Relaxed structures: Pm-3m TmTl(110) on P4mm PbTiO3(100)

5 cells of TmTl(110) on 6 of PbTiO3(100), with [1-12] along [021]; the film is strained by +2.4% and −2.9% in the plane and +0.7% along its normal. The learned potential PET-MAD placed the film on the substrate, for up to three pairs of terminations. DFT then relaxed up to 6 Å on each side of the interface, with the rest of the substrate held and the rest of the film rigid, and the same atoms of each slab alone.

The interface (90 O, 30 Pb, 30 Ti, 25 Tl and 25 Tm atoms), relaxed in r2SCAN+rVV10:
200
Lattice="7.7907 4.1329 0 -7.7907 8.2659 0 0 0 44.8" pbc="T T F"
O -1.95 2.581 6.812
O 1.945 2.581 6.812
Pb 0.01 3.959 6.823
Pb 3.905 3.959 6.823
O -5.845 6.714 6.812
O -1.95 6.714 6.812
O 1.945 6.714 6.812
Pb -3.886 8.092 6.823
Pb 0.01 8.092 6.823
Pb 3.905 8.092 6.823
O -1.95 10.847 6.812
Pb 0.01 12.225 6.823
Ti -1.944 2.214 8.659
Ti 1.951 2.214 8.659
O -0.002 2.579 8.691
O 3.893 2.579 8.691
O -1.954 4.572 8.672
O 1.941 4.572 8.672
O 5.837 4.572 8.672
Ti -5.839 6.347 8.659
Ti -1.944 6.347 8.659
Ti 1.951 6.347 8.659
O -3.898 6.712 8.691
O -0.002 6.712 8.691
O 3.893 6.712 8.691
O -5.849 8.705 8.672
O -1.954 8.705 8.672
O 1.941 8.704 8.672
Ti -1.944 10.48 8.659
O -0.002 10.844 8.691
O -1.951 2.558 10.664
O 1.944 2.558 10.664
Pb 0.008 4.118 10.687
Pb 3.903 4.118 10.687
O -5.847 6.691 10.664
O -1.951 6.691 10.664
O 1.944 6.691 10.664
Pb -3.888 8.251 10.687
Pb 0.008 8.251 10.687
Pb 3.903 8.251 10.687
O -1.951 10.824 10.664
Pb 0.008 12.384 10.687
Ti -1.948 2.231 12.597
Ti 1.948 2.231 12.597
O 0 2.543 12.597
O 3.895 2.542 12.597
O -1.948 4.576 12.597
O 1.948 4.576 12.597
O 5.843 4.576 12.597
Ti -5.843 6.364 12.597
Ti -1.948 6.364 12.597
Ti 1.948 6.364 12.597
O -3.895 6.676 12.597
O 0 6.676 12.597
O 3.895 6.676 12.597
O -5.843 8.709 12.597
O -1.948 8.709 12.597
O 1.948 8.709 12.597
Ti -1.948 10.497 12.597
O 0 10.808 12.597
Pb 0 0.016 14.545
O -1.948 2.543 14.545
O 1.948 2.543 14.545
Pb -3.895 4.149 14.545
Pb 0 4.149 14.545
Pb 3.895 4.149 14.545
O -5.843 6.676 14.545
O -1.948 6.676 14.545
O 1.948 6.676 14.545
Pb -3.895 8.282 14.545
Pb 0 8.282 14.545
O -1.948 10.808 14.545
Ti -1.948 2.231 16.493
Ti 1.948 2.231 16.493
O 0 2.543 16.493
O 3.895 2.542 16.493
O -1.948 4.576 16.493
O 1.948 4.576 16.493
O 5.843 4.576 16.493
Ti -5.843 6.364 16.493
Ti -1.948 6.364 16.493
Ti 1.948 6.364 16.493
O -3.895 6.676 16.493
O 0 6.676 16.493
O 3.895 6.676 16.493
O -5.843 8.709 16.493
O -1.948 8.709 16.493
O 1.948 8.709 16.493
Ti -1.948 10.497 16.493
O 0 10.808 16.493
Pb 0 0.016 18.44
O -1.948 2.543 18.44
O 1.948 2.543 18.44
Pb -3.895 4.149 18.44
Pb 0 4.149 18.44
Pb 3.895 4.149 18.44
O -5.843 6.676 18.44
O -1.948 6.676 18.44
O 1.948 6.676 18.44
Pb -3.895 8.282 18.44
Pb 0 8.282 18.44
O -1.948 10.808 18.44
Ti -1.941 2.266 20.402
Ti 1.952 2.316 20.403
O 0.005 2.544 20.43
Ti -5.847 6.422 20.397
Ti -1.941 6.404 20.383
Ti 1.946 6.419 20.404
O -0.006 6.697 20.437
Ti -1.927 10.565 20.376
O 0.009 10.841 20.427
O 3.914 2.553 20.523
O -1.95 4.577 20.472
O 1.963 4.56 20.496
O 5.841 4.558 20.497
O -3.894 6.69 20.479
O 3.899 6.679 20.488
O -5.806 8.705 20.478
O -1.962 8.715 20.484
O 1.938 8.703 20.475
Pb 0.069 0.208 22.133
Pb -3.918 8.425 22.086
Pb -3.917 4.209 22.179
Pb 0.044 4.259 22.177
Pb 0.07 8.382 22.166
Pb 3.824 4.231 22.257
O -1.86 2.532 22.441
O 1.892 2.531 22.409
O -5.906 6.676 22.431
O 1.887 6.683 22.395
O -1.906 6.681 22.466
O -1.827 10.763 22.451
Ti -1.927 2.32 24.319
Ti -1.917 6.55 24.313
Ti -1.919 10.751 24.256
O 3.966 2.35 24.44
Ti 1.998 2.5 24.379
O 1.789 4.536 24.356
Ti 2.005 6.476 24.352
Ti -5.86 6.591 24.354
O 3.921 6.802 24.352
O 6.085 4.501 24.459
O -5.891 8.682 24.463
O 1.895 8.677 24.489
O -3.893 6.555 24.556
O -1.877 4.531 24.673
O 0.026 6.612 24.724
O -1.836 8.721 24.69
O 0 2.47 24.796
O -0.014 10.722 24.944
Tm -3.899 8.617 25.569
Tm -3.925 4.483 25.664
Tm 0.109 0.435 25.817
Tm 0.078 4.52 25.79
Tm 0.109 8.617 25.822
Tl 4.879 5.33 27.121
Tl 2.604 2.697 27.217
Tl 1.998 6.576 27.299
Tl -5.571 6.639 27.366
Tl -2.06 6.665 27.465
Tm -1.224 2.323 29.41
Tm 4.883 3.255 29.419
Tm 0.22 5.688 29.528
Tm -4.401 8.319 29.514
Tl -1.272 8.784 29.515
Tl 0.24 11.907 29.526
Tm 1.828 8.878 29.588
Tl -2.859 5.067 29.801
Tl 1.74 2.873 29.931
Tl 3.45 6.045 29.85
Tm 0.925 1.201 32.309
Tl -0.633 4.094 32.309
Tm 2.483 4.507 32.309
Tl 5.599 4.92 32.309
Tl -5.307 6.574 32.309
Tm -2.191 6.987 32.309
Tl 0.925 7.4 32.309
Tm 4.041 7.814 32.309
Tl -3.749 9.88 32.309
Tm -0.633 10.293 32.309
Tm -1.408 2.442 35.004
Tl 1.711 2.854 35.007
Tm 4.824 3.268 35.004
Tl -2.964 5.334 35.007
Tm 0.15 5.748 35.004
Tl 3.269 6.161 35.007
Tm -4.524 8.228 35.004
Tl -1.405 8.64 35.007
Tm 1.708 9.054 35.004
Tl 0.153 11.947 35.007
Tm 0.926 1.193 37.718
Tm 2.484 4.499 37.718
Tm -2.19 6.979 37.718
Tm 4.042 7.806 37.718
Tm -0.632 10.285 37.718
Tl -0.629 4.085 37.837
Tl 5.604 4.912 37.837
Tl -5.303 6.565 37.837
Tl 0.929 7.391 37.837
Tl -3.745 9.871 37.837

The strained slab of Pm-3m TmTl(110) alone (25 Tl and 25 Tm atoms), relaxed in r2SCAN+rVV10:
50
Lattice="7.7907 4.1329 0 -7.7907 8.2659 0 0 0 25.6" pbc="T T F"
Tl -0.534 4.144 7.353
Tl 5.698 4.971 7.352
Tl -5.209 6.623 7.352
Tl 1.025 7.451 7.354
Tl -3.651 9.93 7.354
Tm 1.025 1.247 7.543
Tm 2.583 4.555 7.545
Tm -2.09 7.034 7.546
Tm 4.142 7.861 7.542
Tm -0.534 10.341 7.546
Tm -1.301 2.483 10.157
Tl 1.815 2.895 10.182
Tm 4.933 3.31 10.158
Tl -2.86 5.374 10.182
Tm 0.257 5.79 10.159
Tl 3.373 6.201 10.182
Tm -4.417 8.269 10.158
Tl -1.302 8.681 10.183
Tm 1.815 9.096 10.159
Tl 0.257 11.989 10.182
Tm 1.038 1.243 12.807
Tl -0.52 4.136 12.807
Tm 2.597 4.55 12.807
Tl 5.713 4.963 12.807
Tl -5.194 6.616 12.807
Tm -2.078 7.029 12.807
Tl 1.038 7.443 12.807
Tm 4.155 7.856 12.807
Tl -3.636 9.922 12.807
Tm -0.52 10.336 12.807
Tm -1.295 2.484 15.503
Tl 1.824 2.897 15.505
Tm 4.938 3.31 15.503
Tl -2.85 5.376 15.505
Tm 0.263 5.79 15.503
Tl 3.382 6.203 15.505
Tm -4.411 8.27 15.503
Tl -1.292 8.683 15.505
Tm 1.821 9.097 15.503
Tl 0.266 11.989 15.505
Tm 1.039 1.235 18.216
Tm 2.597 4.542 18.216
Tm -2.077 7.021 18.216
Tm 4.156 7.848 18.216
Tm -0.519 10.328 18.216
Tl -0.516 4.127 18.335
Tl 5.717 4.954 18.335
Tl -5.19 6.607 18.335
Tl 1.043 7.434 18.335
Tl -3.632 9.914 18.335
